Relaxed point defects in HgCd2Te2Se (Cmc21)

Each is one defect in a periodic cell, named by the atoms that it adds and removes. Nearby atoms may have rearranged, and its site needn't be the most stable one. Unless it was free, the lattice is the bulk crystal's, which may come from another functional.

One Se vacancy (Cd16Hg8Se7Te16, charge +2), relaxed in r2SCAN+rVV10:
47
Lattice="0 -7.8029 7.4019 0 -7.8029 -7.4019 13.5234 0 0" pbc="T T T"
Te 2.292 -10.374 -4.764
Te 11.235 -10.373 -4.758
Te 4.573 -6.588 -4.808
Te 8.961 -6.596 -4.809
Se 6.762 -10.486 -4.712
Cd 4.672 -9.209 -3.779
Cd 8.851 -9.212 -3.776
Hg 6.769 -5.206 -3.691
Cd 2.72 -4.961 -3.649
Cd 10.809 -4.96 -3.649
Hg 0.003 -9.637 -3.472
Te 2.335 -12.956 -1.085
Te 11.189 -12.957 -1.079
Te 4.552 -1.325 -1.07
Te 8.971 -1.321 -1.073
Se 6.761 -12.906 -1.013
Te 4.545 -9.101 -1.003
Te 8.978 -9.098 -1.003
Te 2.249 -5.213 -0.963
Te 11.256 -5.207 -0.953
Se 6.753 -5.124 -1.038
Se 0 -1.317 -0.991
Se 0.001 -9.035 -0.947
Hg 0 -14.33 -0.739
Cd 4.677 -14.277 -0.223
Cd 8.844 -14.276 -0.222
Cd 2.168 -10.31 -0.171
Cd 11.356 -10.305 -0.173
Cd 2.201 -2.513 -0.171
Cd 11.32 -2.503 -0.166
Cd 4.668 -6.44 -0.141
Cd 8.836 -6.439 -0.138
Hg 6.762 -2.655 0.041
Hg 6.76 -10.446 0.069
Hg 13.511 -6.519 0.064
Te 2.24 -10.32 2.638
Te 11.3 -10.316 2.637
Se 6.769 -10.513 2.714
Se 0 -6.537 2.717
Te 4.564 -6.507 2.657
Te 8.964 -6.502 2.656
Cd 4.668 -9.157 3.52
Cd 8.87 -9.151 3.517
Cd 2.206 -5.266 3.475
Cd 11.322 -5.265 3.482
Hg 6.761 -5.159 3.737
Hg 0.008 -9.043 3.753

One Se vacancy (Cd16Hg8Se7Te16, charge -2), relaxed in r2SCAN+rVV10:
47
Lattice="0 -7.8029 7.4019 0 -7.8029 -7.4019 13.5234 0 0" pbc="T T T"
Te 1.955 -10.216 -4.78
Te 4.529 -6.579 -4.839
Te 8.924 -6.536 -4.78
Se 6.757 -10.515 -4.741
Te 11.428 -10.358 -4.627
Cd 2.036 -5.41 -4.125
Cd 4.485 -9.332 -4.02
Cd 8.957 -9.257 -3.91
Cd 11.274 -5.353 -3.68
Hg 6.698 -5.186 -3.715
Hg 12.654 -7.719 -3.643
Te 2.206 -13.057 -1.204
Te 4.527 -9.149 -1.154
Te 2.102 -5.275 -1.247
Se 6.822 -12.984 -1.069
Se 13.516 -9.096 -1.146
Te 4.503 -1.338 -1.107
Te 9.075 -9.131 -1.043
Se 6.755 -5.17 -1.028
Te 9.049 -1.309 -1.043
Te 11.6 -13.19 -0.867
Te 11.289 -5.125 -0.855
Se 0.061 -1.058 -0.879
Cd 4.58 -14.194 -0.292
Cd 2.115 -10.414 -0.297
Cd 4.525 -6.449 -0.33
Cd 9.06 -14.168 -0.24
Cd 11.474 -10.478 -0.198
Cd 2.092 -2.621 -0.178
Hg 6.778 -10.454 -0.07
Cd 8.911 -6.45 -0.118
Hg 6.772 -2.619 -0.031
Cd 11.492 -2.427 -0.041
Hg 13.484 -6.759 0.084
Hg 0.564 -14.316 1.163
Te 4.505 -6.545 2.522
Se 6.772 -10.473 2.641
Te 2.17 -10.448 2.578
Te 11.379 -10.527 2.69
Se 0.058 -6.577 2.727
Te 9.113 -6.538 2.72
Cd 2.207 -5.084 3.397
Cd 8.974 -9.26 3.524
Cd 4.567 -9.235 3.465
Hg 6.762 -5.256 3.634
Cd 11.488 -5.222 3.701
Hg 0.015 -9.056 3.905

One Se vacancy (Cd16Hg8Se7Te16, charge +1, atomic moments summing to 0.6 μB), loosely relaxed in r2SCAN+rVV10:
47
Lattice="0 -7.8029 7.4019 0 -7.8029 -7.4019 13.5234 0 0" pbc="T T T"
Te 2.41 -10.436 -4.857
Te 11.138 -10.43 -4.86
Te 4.557 -6.617 -4.813
Te 8.969 -6.621 -4.825
Se 6.77 -10.466 -4.748
Cd 4.681 -9.229 -3.732
Cd 8.863 -9.232 -3.742
Hg 6.769 -5.297 -3.69
Cd 2.73 -4.889 -3.721
Cd 10.78 -4.885 -3.719
Hg 0.016 -9.879 -3.632
Se 0 -8.923 -1.204
Se 6.753 -12.864 -1.064
Te 2.099 -5.293 -1.092
Te 11.423 -5.313 -1.088
Te 4.556 -1.292 -1.139
Te 8.98 -1.296 -1.137
Te 4.531 -9.072 -0.971
Te 9.002 -9.052 -0.982
Se 6.752 -5.124 -1.041
Te 2.343 -12.915 -0.942
Te 11.17 -12.903 -0.931
Se 13.522 -1.341 -0.766
Hg 13.514 -14.333 -0.71
Cd 11.249 -2.667 -0.269
Cd 2.278 -2.649 -0.267
Cd 4.711 -14.269 -0.22
Cd 8.797 -14.268 -0.234
Cd 2.053 -10.208 -0.229
Cd 11.464 -10.197 -0.217
Cd 4.555 -6.343 -0.222
Cd 8.95 -6.323 -0.218
Hg 6.766 -2.63 -0.017
Hg 6.779 -10.397 0.067
Hg 0.007 -6.759 0.539
Te 2.161 -10.242 2.603
Te 11.377 -10.237 2.615
Te 4.546 -6.508 2.601
Te 8.962 -6.516 2.603
Se 6.764 -10.572 2.707
Se 13.511 -6.455 3.222
Cd 4.658 -9.168 3.443
Cd 8.87 -9.18 3.445
Cd 2.289 -5.22 3.621
Cd 11.21 -5.213 3.629
Hg 6.758 -5.154 3.666
Hg 0.017 -9.031 3.986

One Se vacancy (Cd16Hg8Se7Te16, charge -1, atomic moments summing to 0.6 μB), relaxed in r2SCAN+rVV10:
47
Lattice="0 -7.8029 7.4019 0 -7.8029 -7.4019 13.5234 0 0" pbc="T T T"
Te 4.542 -6.577 -4.818
Te 8.954 -6.574 -4.781
Se 6.723 -10.535 -4.744
Te 11.396 -10.327 -4.654
Te 1.939 -10.233 -4.716
Cd 2.068 -5.398 -4.1
Cd 4.48 -9.325 -3.992
Cd 8.899 -9.285 -3.889
Hg 12.955 -7.847 -3.915
Cd 11.314 -5.416 -3.747
Hg 6.742 -5.167 -3.697
Se 13.486 -9.037 -1.228
Te 2.124 -5.252 -1.226
Te 2.202 -13.026 -1.085
Se 6.815 -12.981 -1.073
Te 4.517 -9.136 -1.125
Te 4.483 -1.34 -1.089
Te 9.043 -1.303 -1.055
Te 9.045 -9.129 -1.037
Se 6.753 -5.168 -1.014
Te 11.33 -5.171 -0.941
Te 11.582 -13.15 -0.849
Se 0.051 -1.063 -0.849
Cd 4.615 -14.219 -0.266
Cd 2.078 -10.319 -0.278
Cd 4.53 -6.438 -0.284
Cd 9.045 -14.17 -0.243
Cd 11.459 -10.418 -0.205
Cd 8.924 -6.44 -0.142
Cd 2.09 -2.615 -0.128
Cd 11.467 -2.46 -0.086
Hg 6.76 -10.462 -0.049
Hg 6.769 -2.613 -0.035
Hg 0.003 -6.742 0.088
Hg 0.509 -14.293 1.046
Te 2.142 -10.447 2.584
Te 4.459 -6.532 2.575
Se 6.771 -10.466 2.657
Te 11.389 -10.542 2.679
Se 0.02 -6.597 2.732
Te 9.13 -6.516 2.699
Cd 4.556 -9.24 3.479
Cd 8.99 -9.25 3.511
Cd 2.129 -5.124 3.458
Hg 6.766 -5.285 3.622
Cd 11.491 -5.209 3.73
Hg 13.519 -9.074 3.931

One Te vacancy (Cd16Hg8Se8Te15, charge +2), relaxed in r2SCAN+rVV10:
47
Lattice="0 -7.8029 7.4019 0 -7.8029 -7.4019 13.5234 0 0" pbc="T T T"
Te 8.999 -6.541 -4.761
Te 2.238 -10.429 -4.724
Te 11.25 -10.423 -4.704
Se 13.478 -6.637 -4.744
Te 4.594 -6.524 -4.74
Se 6.765 -10.498 -4.647
Cd 2.143 -5.305 -4.521
Cd 4.627 -9.194 -3.874
Cd 11.365 -5.288 -3.947
Cd 8.884 -9.175 -3.823
Hg 13.49 -9.134 -3.693
Hg 6.838 -5.124 -3.723
Te 2.238 -13.018 -1.057
Te 4.493 -9.162 -1.061
Te 11.328 -5.117 -1.119
Te 4.605 -1.336 -1.055
Te 9 -1.3 -1.072
Te 11.233 -12.981 -1.042
Se 6.768 -12.931 -0.998
Te 9.014 -9.051 -1.028
Se 0.045 -9.05 -1.019
Se 6.795 -5.056 -1.046
Se 13.447 -1.217 -1.028
Cd 8.881 -14.253 -0.164
Cd 4.649 -14.249 -0.184
Cd 11.385 -10.321 -0.201
Cd 8.946 -6.356 -0.216
Cd 2.136 -10.365 -0.078
Cd 11.339 -2.489 -0.08
Hg 13.452 -14.296 -0.036
Hg 6.806 -10.438 -0.008
Cd 5.169 -6.736 0.011
Cd 2.155 -1.909 0.019
Hg 6.85 -2.603 0.139
Hg 12.972 -6.82 0.229
Te 11.235 -10.426 2.617
Te 8.997 -6.511 2.605
Se 6.762 -10.462 2.662
Te 2.227 -10.364 2.739
Te 4.535 -6.492 2.686
Se 13.49 -6.602 2.76
Cd 4.659 -9.175 3.529
Cd 8.883 -9.162 3.521
Cd 2.128 -5.305 3.515
Cd 11.334 -5.286 3.565
Hg 13.41 -9.139 3.717
Hg 6.821 -5.194 3.761

One Te vacancy (Cd16Hg8Se8Te15, charge -2), relaxed in r2SCAN+rVV10:
47
Lattice="0 -7.8029 7.4019 0 -7.8029 -7.4019 13.5234 0 0" pbc="T T T"
Te 4.616 -6.571 -4.854
Te 9.068 -6.521 -4.756
Se 6.779 -10.532 -4.748
Te 11.352 -10.426 -4.742
Te 2.267 -10.434 -4.611
Se 0.157 -6.555 -4.474
Cd 8.931 -9.228 -3.888
Cd 4.687 -9.199 -3.813
Cd 11.441 -5.287 -3.733
Hg 6.802 -5.202 -3.652
Hg 0.012 -9.122 -3.434
Cd 2.391 -5.466 -3.266
Se 6.723 -12.968 -1.116
Te 8.989 -9.141 -1.05
Te 4.371 -1.494 -1.125
Te 8.928 -1.317 -1.054
Te 2.253 -13.083 -1.018
Te 11.347 -13.015 -0.993
Te 4.425 -9.052 -0.992
Cd 3.874 -6.141 -1.004
Se 6.578 -5.279 -0.998
Se 13.393 -1.175 -1.002
Te 11.389 -5.363 -0.934
Se 0.044 -8.841 -0.828
Cd 4.658 -14.398 -0.258
Cd 8.889 -14.209 -0.193
Cd 11.47 -10.28 -0.169
Cd 8.87 -6.413 -0.217
Cd 11.31 -2.661 -0.219
Cd 2.046 -10.397 -0.119
Hg 6.695 -2.756 -0.055
Hg 6.671 -10.43 -0.02
Hg 0.941 -5.092 -0.04
Cd 1.932 -2.458 -0.001
Hg 0.044 -14.33 0.269
Te 4.421 -6.536 2.296
Se 0.028 -6.593 2.507
Te 9.026 -6.502 2.646
Se 6.713 -10.48 2.683
Te 11.306 -10.432 2.682
Te 2.184 -10.67 2.763
Cd 4.485 -9.152 3.394
Cd 8.893 -9.198 3.49
Cd 2.135 -5.409 3.55
Hg 6.602 -5.327 3.565
Cd 11.5 -5.331 3.552
Hg 0.08 -8.98 3.663

One Te vacancy (Cd16Hg8Se8Te15, charge -1, atomic moments summing to 0.5 μB), relaxed in r2SCAN+rVV10:
47
Lattice="0 -7.8029 7.4019 0 -7.8029 -7.4019 13.5234 0 0" pbc="T T T"
Te 9.078 -6.496 -4.763
Te 2.199 -10.496 -4.69
Se 6.759 -10.516 -4.743
Te 11.3 -10.422 -4.748
Te 4.6 -6.564 -4.727
Se 0.117 -6.6 -4.479
Cd 4.611 -9.262 -3.866
Cd 8.898 -9.192 -3.881
Cd 11.446 -5.257 -3.724
Hg 6.862 -5.158 -3.654
Hg 13.485 -9.187 -3.438
Cd 2.328 -5.487 -3.348
Se 6.688 -12.956 -1.066
Te 4.387 -1.428 -1.096
Te 8.929 -1.296 -1.053
Te 2.214 -13.076 -1.027
Te 11.366 -13.007 -1.012
Te 4.376 -9.114 -1.034
Te 9.002 -9.107 -1.048
Se 6.607 -5.243 -0.999
Se 13.411 -1.207 -1.03
Te 11.476 -5.329 -0.919
Se 0.056 -8.823 -0.847
Cd 4.056 -6.274 -0.688
Hg 1.115 -5.362 -0.379
Cd 4.593 -14.331 -0.16
Cd 8.898 -14.176 -0.209
Cd 11.478 -10.273 -0.172
Cd 8.924 -6.394 -0.185
Cd 11.302 -2.628 -0.217
Cd 2 -10.418 -0.068
Cd 1.956 -2.468 -0.06
Hg 6.702 -10.39 -0.03
Hg 6.699 -2.716 -0.045
Hg 0.033 -14.366 0.258
Se 0.02 -6.578 2.412
Te 4.43 -6.522 2.352
Se 6.707 -10.462 2.672
Te 11.293 -10.416 2.673
Te 9.018 -6.481 2.663
Te 2.171 -10.647 2.813
Cd 4.495 -9.16 3.42
Cd 8.884 -9.18 3.494
Cd 2.088 -5.441 3.546
Cd 11.514 -5.327 3.53
Hg 0.035 -8.93 3.63
Hg 6.632 -5.281 3.624

One Hg vacancy (Cd16Hg7Se8Te16, charge -2), relaxed in r2SCAN+rVV10:
47
Lattice="0 -7.8029 7.4019 0 -7.8029 -7.4019 13.5234 0 0" pbc="T T T"
Se 0.001 -6.554 -4.967
Te 4.494 -6.488 -4.77
Te 9.033 -6.486 -4.774
Se 6.762 -10.464 -4.712
Te 2.185 -10.416 -4.745
Te 11.341 -10.409 -4.745
Cd 4.577 -9.181 -3.908
Cd 8.945 -9.177 -3.909
Cd 2.024 -5.318 -3.887
Cd 11.502 -5.315 -3.887
Hg 0.003 -8.837 -3.68
Hg 6.764 -5.213 -3.712
Te 4.492 -9.11 -1.061
Te 9.034 -9.107 -1.062
Te 2.218 -5.188 -1.051
Se 6.753 -12.958 -0.996
Se 0 -9.063 -0.998
Te 11.305 -5.188 -1.049
Se 6.759 -5.137 -1.01
Te 4.495 -1.284 -1.027
Te 9.034 -1.278 -1.032
Te 1.967 -13.18 -0.939
Te 11.545 -13.183 -0.932
Se 0.003 -1.014 -0.939
Cd 4.477 -14.128 -0.24
Cd 9.031 -14.125 -0.243
Cd 2.13 -10.502 -0.25
Cd 11.396 -10.5 -0.245
Cd 4.6 -6.423 -0.157
Cd 8.921 -6.421 -0.159
Cd 2.023 -2.486 -0.194
Cd 11.505 -2.483 -0.195
Hg 6.764 -10.426 -0.015
Hg 6.766 -2.587 -0.006
Hg 13.522 -6.575 0.081
Te 2.227 -10.422 2.619
Te 11.306 -10.416 2.625
Se 6.762 -10.465 2.685
Se 13.516 -6.596 2.731
Te 4.492 -6.497 2.673
Te 9.027 -6.5 2.671
Cd 4.59 -9.198 3.545
Cd 8.935 -9.199 3.543
Cd 2.106 -5.256 3.683
Hg 6.759 -5.187 3.724
Cd 11.404 -5.248 3.688
Hg 0.009 -9.144 3.876

One interstitial Se atom (Cd16Hg8Se9Te16, charge -2), relaxed in r2SCAN+rVV10:
49
Lattice="0 -7.8029 7.4019 0 -7.8029 -7.4019 13.5234 0 0" pbc="T T T"
Se 6.759 -8.181 -5.962
Se 0.004 -6.482 -4.757
Te 2.328 -10.27 -4.744
Te 11.192 -10.274 -4.737
Te 4.281 -6.265 -4.511
Te 9.264 -6.274 -4.511
Cd 4.91 -9.141 -4.068
Cd 8.602 -9.143 -4.063
Hg 6.775 -5.139 -3.866
Hg 13.518 -9.009 -3.773
Cd 11.588 -5.001 -3.758
Cd 1.951 -5.026 -3.735
Te 4.397 -1.369 -1.253
Te 9.121 -1.375 -1.252
Te 4.547 -9.012 -1.179
Te 8.983 -9.011 -1.181
Se 0.002 -9.031 -1.079
Se 6.77 -5.028 -1.085
Te 2.405 -13.008 -1.037
Te 11.128 -13.011 -1.026
Te 11.352 -5.159 -0.95
Se -0.001 -1.075 -0.953
Te 2.188 -5.165 -0.937
Se 6.771 -12.987 -0.752
Cd 2.194 -10.31 -0.304
Cd 11.337 -10.31 -0.291
Cd 4.676 -6.362 -0.21
Cd 8.87 -6.359 -0.216
Cd 2.093 -2.463 -0.162
Cd 11.428 -2.461 -0.155
Hg 0.007 -14.042 -0.055
Hg 6.765 -10.372 -0.108
Cd 4.722 -14.482 0.093
Cd 8.811 -14.491 0.098
Hg 0 -6.6 0.088
Hg 6.755 -2.65 0.107
Te 2.068 -10.284 2.525
Te 11.454 -10.246 2.537
Se 6.755 -10.396 2.586
Te 4.508 -6.544 2.606
Te 9.023 -6.54 2.601
Se 0.002 -6.349 2.749
Se 6.756 -3.26 2.971
Cd 4.513 -9.23 3.37
Cd 8.99 -9.222 3.375
Cd 2.24 -5.15 3.54
Cd 11.288 -5.155 3.551
Hg 0.02 -8.806 3.81
Hg 6.763 -5.591 4.077

One interstitial Se atom (Cd16Hg8Se9Te16, charge -1, atomic moments summing to 0.7 μB), loosely relaxed in r2SCAN+rVV10:
49
Lattice="0 -7.8029 7.4019 0 -7.8029 -7.4019 13.5234 0 0" pbc="T T T"
Se 6.624 -8.011 -5.957
Te 2.296 -10.287 -4.761
Se 0.033 -6.536 -4.751
Te 11.187 -10.284 -4.715
Te 9.292 -6.27 -4.553
Te 4.38 -6.204 -4.572
Cd 4.794 -9.084 -4.054
Cd 8.647 -9.056 -4.048
Cd 1.956 -5.069 -3.752
Hg 13.507 -9.044 -3.714
Hg 6.864 -5.103 -3.738
Cd 11.633 -5.051 -3.747
Te 4.531 -9.038 -1.182
Te 9.004 -9.029 -1.178
Te 4.428 -1.398 -1.215
Te 9.032 -1.355 -1.118
Te 2.346 -13.01 -1.038
Te 11.147 -13.018 -1.013
Se 6.751 -12.93 -0.953
Se 13.516 -9.04 -1.035
Te 2.207 -5.197 -0.966
Te 11.355 -5.163 -0.952
Se 6.789 -5.064 -1.024
Se 13.504 -1.124 -0.97
Cd 2.18 -10.317 -0.268
Cd 11.338 -10.327 -0.238
Cd 4.67 -6.401 -0.211
Cd 8.91 -6.396 -0.194
Cd 2.081 -2.502 -0.18
Hg 6.774 -10.364 -0.13
Cd 11.407 -2.483 -0.122
Cd 4.693 -14.375 -0.048
Hg 13.51 -14.137 -0.044
Cd 8.756 -14.357 0.057
Hg 0.007 -6.591 0.102
Hg 6.72 -2.628 0.125
Se 6.769 -10.425 2.567
Te 2.111 -10.306 2.558
Te 11.403 -10.277 2.6
Te 4.499 -6.57 2.605
Te 9.101 -6.587 2.618
Se 0.026 -6.378 2.757
Se 6.754 -3.111 2.846
Cd 4.563 -9.263 3.408
Cd 8.94 -9.253 3.473
Cd 2.248 -5.155 3.544
Cd 11.341 -5.152 3.574
Hg 0.009 -8.852 3.781
Hg 6.813 -5.54 3.842

One interstitial Te atom (Cd16Hg8Se8Te17, charge -2), loosely relaxed in r2SCAN+rVV10:
49
Lattice="0 -7.8029 7.4019 0 -7.8029 -7.4019 13.5234 0 0" pbc="T T T"
Te 6.76 -8.371 -5.929
Te 2.29 -10.315 -4.721
Te 11.214 -10.331 -4.715
Se 13.52 -6.491 -4.716
Te 4.269 -6.325 -4.46
Te 9.286 -6.34 -4.453
Hg 6.785 -5.131 -3.998
Cd 4.848 -9.307 -3.935
Cd 8.645 -9.331 -3.932
Hg 13.505 -9.011 -3.754
Cd 1.966 -5.041 -3.718
Cd 11.567 -4.992 -3.747
Se 6.77 -5.125 -1.16
Te 4.528 -9.011 -1.101
Te 8.998 -9.014 -1.108
Se 13.519 -9.018 -1.069
Te 2.361 -12.991 -1.033
Te 11.174 -12.999 -1.026
Te 2.177 -5.178 -0.918
Te 11.373 -5.172 -0.934
Se 13.522 -1.104 -0.896
Se 6.774 -13.047 -0.536
Cd 2.166 -10.301 -0.276
Cd 11.354 -10.309 -0.266
Cd 4.654 -6.347 -0.168
Cd 8.899 -6.345 -0.185
Hg 6.762 -10.411 -0.118
Cd 2.115 -2.48 -0.141
Cd 11.403 -2.482 -0.135
Hg 0.011 -14.098 0.001
Hg 6.756 -2.829 -0.009
Cd 4.58 -14.474 0.109
Cd 8.96 -14.483 0.124
Hg 0.004 -6.613 0.14
Te 2.044 -10.309 2.54
Te 11.484 -10.252 2.548
Se 6.761 -10.375 2.602
Te 4.548 -6.549 2.637
Te 8.981 -6.532 2.625
Se 0.01 -6.398 2.786
Se 6.736 -3.393 3.164
Cd 4.484 -9.239 3.334
Cd 9.026 -9.217 3.342
Cd 2.259 -5.204 3.538
Cd 11.281 -5.223 3.546
Hg 0.036 -8.839 3.883
Hg 6.764 -5.67 4.306
Te 4.338 -9.143 6.099
Te 9.175 -9.148 6.107

One interstitial Te atom (Cd16Hg8Se8Te17, charge -1, atomic moments summing to 0.7 μB), loosely relaxed in r2SCAN+rVV10:
49
Lattice="0 -7.8029 7.4019 0 -7.8029 -7.4019 13.5234 0 0" pbc="T T T"
Te 6.618 -8.203 -5.752
Te 2.265 -10.306 -4.754
Te 11.216 -10.297 -4.721
Se 0.035 -6.519 -4.711
Te 9.321 -6.291 -4.496
Te 4.264 -6.206 -4.51
Cd 4.766 -9.303 -3.909
Cd 8.691 -9.221 -3.924
Hg 6.809 -5.162 -3.864
Hg 13.505 -9.022 -3.692
Cd 1.916 -4.963 -3.734
Cd 11.63 -5.01 -3.748
Te 4.444 -1.387 -1.218
Te 4.544 -9.071 -1.102
Te 8.992 -9.062 -1.103
Se 6.778 -5.136 -1.086
Te 9.024 -1.37 -1.122
Te 2.311 -13.007 -1.044
Te 11.179 -13.008 -1.011
Se 13.511 -9.024 -1.026
Te 2.197 -5.196 -0.949
Te 11.345 -5.178 -0.949
Se 13.507 -1.134 -0.92
Se 6.756 -13.067 -0.85
Cd 2.158 -10.321 -0.258
Cd 11.354 -10.325 -0.209
Cd 4.651 -6.401 -0.188
Cd 8.901 -6.398 -0.176
Cd 2.117 -2.496 -0.18
Hg 6.778 -10.485 -0.12
Cd 11.381 -2.495 -0.139
Cd 4.579 -14.378 0.032
Hg 13.51 -14.16 0.015
Cd 8.889 -14.375 0.101
Hg 13.521 -6.581 0.123
Hg 6.722 -2.805 0.126
Se 6.769 -10.438 2.58
Te 11.458 -10.252 2.613
Te 2.069 -10.234 2.559
Te 9.145 -6.662 2.621
Te 4.515 -6.596 2.625
Se 0.027 -6.35 2.768
Se 6.799 -3.339 2.956
Cd 4.546 -9.29 3.405
Cd 8.972 -9.329 3.484
Cd 2.271 -5.17 3.539
Cd 11.328 -5.153 3.575
Hg 0.011 -8.776 3.852
Hg 6.872 -5.755 3.958

One interstitial Hg atom (Cd16Hg9Se8Te16, charge +2), loosely relaxed in r2SCAN+rVV10:
49
Lattice="0 -7.8029 7.4019 0 -7.8029 -7.4019 13.5234 0 0" pbc="T T T"
Te 11.235 -10.452 -4.876
Te 8.938 -6.564 -4.806
Te 2.306 -10.607 -4.728
Se 6.884 -10.565 -4.739
Se 13.403 -6.508 -4.72
Te 4.599 -6.447 -4.656
Hg 2.181 -7.861 -4.61
Cd 1.99 -4.968 -3.852
Cd 4.83 -9.293 -3.848
Cd 8.924 -9.202 -3.811
Cd 11.179 -5.234 -3.777
Hg 7.111 -4.946 -3.495
Hg 13.166 -9.252 -3.444
Te 11.259 -12.957 -1.055
Te 4.57 -9.123 -1.069
Te 2.237 -5.214 -1.085
Te 9.018 -1.283 -1.07
Te 2.251 -13.047 -0.962
Se 6.726 -12.951 -0.992
Te 9.041 -9.099 -1.022
Te 11.244 -5.207 -0.998
Te 4.54 -1.31 -1.035
Se 0.072 -1.221 -0.998
Se 0.041 -9 -0.919
Se 6.757 -5.119 -0.93
Cd 11.421 -2.493 -0.306
Cd 8.89 -14.219 -0.234
Cd 2.199 -10.353 -0.24
Cd 4.605 -6.459 -0.223
Cd 2.184 -2.568 -0.168
Cd 4.64 -14.278 -0.1
Cd 11.408 -10.32 -0.114
Cd 8.873 -6.456 -0.109
Hg 13.445 -14.313 -0.034
Hg 6.818 -10.463 -0.017
Hg -0.001 -6.434 0.035
Hg 6.796 -2.576 0.019
Te 2.271 -10.238 2.579
Te 4.524 -6.472 2.606
Se 6.757 -10.456 2.661
Te 11.291 -10.417 2.687
Se 13.469 -6.589 2.685
Te 8.994 -6.515 2.683
Cd 8.902 -9.176 3.524
Cd 11.357 -5.28 3.548
Cd 4.668 -9.118 3.562
Hg 13.511 -9.083 3.746
Cd 2.119 -5.593 3.695
Hg 6.755 -5.239 3.766

One interstitial Hg atom (Cd16Hg9Se8Te16, charge +1, atomic moments summing to 0.7 μB), relaxed in r2SCAN+rVV10:
49
Lattice="0 -7.8029 7.4019 0 -7.8029 -7.4019 13.5234 0 0" pbc="T T T"
Hg 2.325 -7.783 -6.093
Te 2.243 -10.476 -4.651
Se 6.759 -10.469 -4.667
Te 11.284 -10.412 -4.714
Te 8.969 -6.548 -4.727
Te 4.616 -6.436 -4.672
Se 13.44 -6.53 -4.617
Cd 4.658 -9.166 -3.786
Cd 8.904 -9.206 -3.808
Cd 2.121 -5.244 -3.805
Cd 11.276 -5.245 -3.794
Hg 13.47 -9.082 -3.604
Hg 6.93 -5.058 -3.547
Te 2.256 -12.981 -1.036
Te 11.266 -12.993 -1.023
Se 6.814 -12.903 -0.988
Te 4.539 -9.12 -0.985
Te 9.017 -9.099 -1.007
Se -0.001 -9.043 -0.953
Te 2.233 -5.276 -1
Te 11.271 -5.202 -0.99
Te 4.544 -1.32 -1.019
Te 9.006 -1.306 -1.012
Se 13.519 -1.258 -0.981
Se 6.764 -5.133 -0.919
Cd 4.707 -14.201 -0.184
Cd 2.136 -2.632 -0.177
Cd 8.905 -14.254 -0.137
Cd 2.144 -10.316 -0.128
Cd 11.384 -10.33 -0.117
Cd 4.633 -6.457 -0.12
Cd 8.908 -6.445 -0.105
Cd 11.378 -2.534 -0.127
Hg 13.461 -14.3 0.021
Hg 6.797 -10.42 0.073
Hg 13.482 -6.551 0.067
Hg 6.791 -2.624 0.078
Te 2.237 -10.406 2.685
Se 6.755 -10.446 2.736
Te 11.246 -10.406 2.69
Se 13.485 -6.632 2.725
Te 4.531 -6.496 2.692
Te 8.996 -6.492 2.703
Cd 4.605 -9.164 3.56
Cd 8.892 -9.147 3.58
Cd 2.105 -5.406 3.567
Cd 11.388 -5.282 3.556
Hg 6.764 -5.159 3.747
Hg 13.493 -9.145 3.763

One interstitial Cd atom (Cd17Hg8Se8Te16, charge +2), relaxed in r2SCAN+rVV10:
49
Lattice="0 -7.8029 7.4019 0 -7.8029 -7.4019 13.5234 0 0" pbc="T T T"
Te 9.028 -6.514 -4.874
Te 2.188 -10.373 -4.76
Te 11.312 -10.37 -4.757
Te 4.552 -6.48 -4.753
Se 6.746 -10.461 -4.717
Se 13.521 -6.571 -4.681
Cd 4.577 -9.214 -3.935
Cd 8.919 -9.231 -3.926
Cd 2.117 -5.235 -3.874
Cd 11.42 -5.228 -3.858
Hg 13.514 -9.039 -3.619
Hg 7.002 -5.819 -3.077
Se 6.668 -12.827 -1.123
Te 4.372 -9.058 -1.13
Te 9.089 -9.022 -1.122
Te 2.18 -5.178 -1.072
Te 11.268 -5.176 -1.062
Te 4.447 -1.369 -1.072
Te 8.999 -1.362 -1.062
Te 2.165 -13.008 -1.019
Te 11.287 -13.008 -1.001
Se 13.491 -9.013 -0.984
Se 13.489 -1.206 -1.023
Se 6.718 -5.188 -0.66
Cd 8.833 -14.246 -0.578
Cd 4.547 -14.296 -0.358
Cd 2.062 -10.358 -0.152
Cd 11.389 -10.347 -0.157
Cd 2.042 -2.542 -0.155
Cd 11.407 -2.535 -0.157
Cd 4.442 -6.456 -0.085
Hg 6.733 -9.877 -0.047
Hg 13.494 -6.512 0.015
Cd 9.003 -6.428 -0.024
Hg 6.715 -2.467 0.034
Hg 13.501 -14.379 0.08
Cd 6.729 -12.74 1.509
Te 2.165 -10.397 2.639
Se 6.752 -10.362 2.618
Te 11.325 -10.396 2.64
Te 4.384 -6.56 2.721
Se 13.506 -6.534 2.674
Te 9.112 -6.548 2.77
Hg 6.734 -5.255 3.259
Cd 4.532 -9.253 3.523
Cd 8.963 -9.252 3.532
Cd 2.059 -5.201 3.579
Cd 11.454 -5.188 3.601
Hg 13.507 -8.985 3.732
